Relaxed surfaces of BaTiN2 (P21/c)

Miller indices refer to the conventional cell with roughly a = 6.6 Å, b = 7.8 Å, c = 5.9 Å, beta = 113.0°. A slab's termination, or an adsorbate's site, needn't be the most stable one. Unless it was free, the lattice is the bulk crystal's, which may come from another functional.

A (100) slab (8 Ba, 16 N and 8 Ti atoms), relaxed in r2SCAN:
32
Lattice="6.0616 0 0 0 7.7582 0 0 0 26.1014" pbc="T T F"
Ba 3.271 4.343 8.027
Ba 0.241 7.294 8.027
N 1.663 1.631 8.654
N 4.694 2.248 8.654
N 0.76 4.695 8.836
N 3.79 6.942 8.836
Ti 3.372 1.031 9.225
Ti 0.341 2.848 9.225
Ti 0.854 5.03 10.754
Ti 3.885 6.607 10.754
N 3.488 0.667 11.131
N 0.457 3.212 11.131
N 2.556 5.479 11.506
N 5.587 6.158 11.506
Ba 0.949 0.652 12.055
Ba 3.979 3.227 12.055
Ba 1.031 4.531 14.046
Ba 4.062 7.106 14.046
N 5.485 1.6 14.595
N 2.455 2.279 14.595
N 4.554 4.546 14.97
N 1.523 7.091 14.97
Ti 1.125 1.151 15.347
Ti 4.156 2.728 15.347
Ti 4.669 4.91 16.876
Ti 1.638 6.728 16.876
N 1.22 0.816 17.265
N 4.251 3.063 17.265
N 0.317 5.51 17.448
N 3.348 6.127 17.448
Ba 4.77 0.464 18.075
Ba 1.739 3.415 18.075

A (100) slab (8 Ba, 16 N and 8 Ti atoms), relaxed in RPBE:
32
Lattice="6.1868 0 0 0 7.8201 0 0 0 26.2602" pbc="T T F"
Ba 3.454 4.402 8.029
Ba 0.36 7.328 8.029
N 1.795 1.597 8.684
N 4.889 2.313 8.684
N 0.954 4.719 8.84
N 4.047 7.011 8.84
Ti 3.564 1.043 9.225
Ti 0.471 2.867 9.225
Ti 1.052 5.059 10.772
Ti 4.146 6.671 10.772
N 3.682 0.675 11.144
N 0.589 3.235 11.144
N 2.815 5.472 11.478
N 5.908 6.258 11.478
Ba 1.166 0.665 12.066
Ba 4.259 3.245 12.066
Ba 1.282 4.575 14.194
Ba 4.376 7.155 14.194
N 5.82 1.562 14.782
N 2.726 2.348 14.782
N 4.953 4.585 15.116
N 1.859 7.145 15.116
Ti 1.396 1.149 15.488
Ti 4.489 2.761 15.488
Ti 5.07 4.953 17.036
Ti 1.977 6.777 17.036
N 1.494 0.809 17.42
N 4.588 3.101 17.42
N 0.652 5.507 17.577
N 3.746 6.223 17.577
Ba 5.181 0.492 18.232
Ba 2.088 3.418 18.232

A (100) slab with H added as an adsorbate (8 Ba, 1 H, 16 N and 8 Ti atoms, net moment 0.6 μB), relaxed in RPBE with the first 20 atoms held:
33
Lattice="6.1868 0 0 0 7.8201 0 0 0 26.2602" pbc="T T F"
Ba 3.454 4.402 6.779
Ba 0.36 7.328 6.779
N 1.795 1.597 7.434
N 4.889 2.313 7.434
N 0.954 4.719 7.59
N 4.047 7.011 7.59
Ti 3.564 1.043 7.975
Ti 0.471 2.867 7.975
Ti 1.052 5.059 9.522
Ti 4.146 6.671 9.522
N 3.682 0.675 9.894
N 0.589 3.235 9.894
N 2.815 5.472 10.228
N 5.908 6.258 10.228
Ba 1.166 0.665 10.816
Ba 4.259 3.245 10.816
Ba 1.282 4.575 12.944
Ba 4.376 7.155 12.944
N 5.82 1.562 13.532
N 2.726 2.348 13.532
N 4.98 4.605 13.955
N 1.812 7.114 13.96
Ti 1.382 1.166 14.255
Ti 4.48 2.754 14.26
Ti 4.997 4.955 15.843
Ti 1.979 6.832 15.85
N 1.509 0.84 16.192
N 4.517 3.118 16.192
N 3.743 6.284 16.339
N 0.599 5.557 16.606
Ba 5.149 0.555 17.166
Ba 2.119 3.268 17.208
H 0.554 5.656 17.639

A (100) slab with H added as an adsorbate (8 Ba, 1 H, 16 N and 8 Ti atoms, net moment 0.6 μB), relaxed in RPBE with the first 20 atoms held:
33
Lattice="6.1868 0 0 0 7.8201 0 0 0 26.2602" pbc="T T F"
Ba 3.454 4.402 6.779
Ba 0.36 7.328 6.779
N 1.795 1.597 7.434
N 4.889 2.313 7.434
N 0.954 4.719 7.59
N 4.047 7.011 7.59
Ti 3.564 1.043 7.975
Ti 0.471 2.867 7.975
Ti 1.052 5.059 9.522
Ti 4.146 6.671 9.522
N 3.682 0.675 9.894
N 0.589 3.235 9.894
N 2.815 5.472 10.228
N 5.908 6.258 10.228
Ba 1.166 0.665 10.816
Ba 4.259 3.245 10.816
Ba 1.282 4.575 12.944
Ba 4.376 7.155 12.944
N 5.82 1.562 13.532
N 2.726 2.348 13.532
N 4.944 4.579 13.93
N 1.847 7.18 13.907
Ti 1.388 1.2 14.222
Ti 4.473 2.752 14.285
Ti 5.056 4.942 15.833
Ti 1.984 6.747 15.794
N 4.526 3.102 16.213
N 1.527 0.872 16.264
N 0.648 5.547 16.372
N 3.693 6.186 16.419
H 2.463 1.221 16.528
Ba 5.247 0.502 17.267
Ba 2.197 3.767 17.468
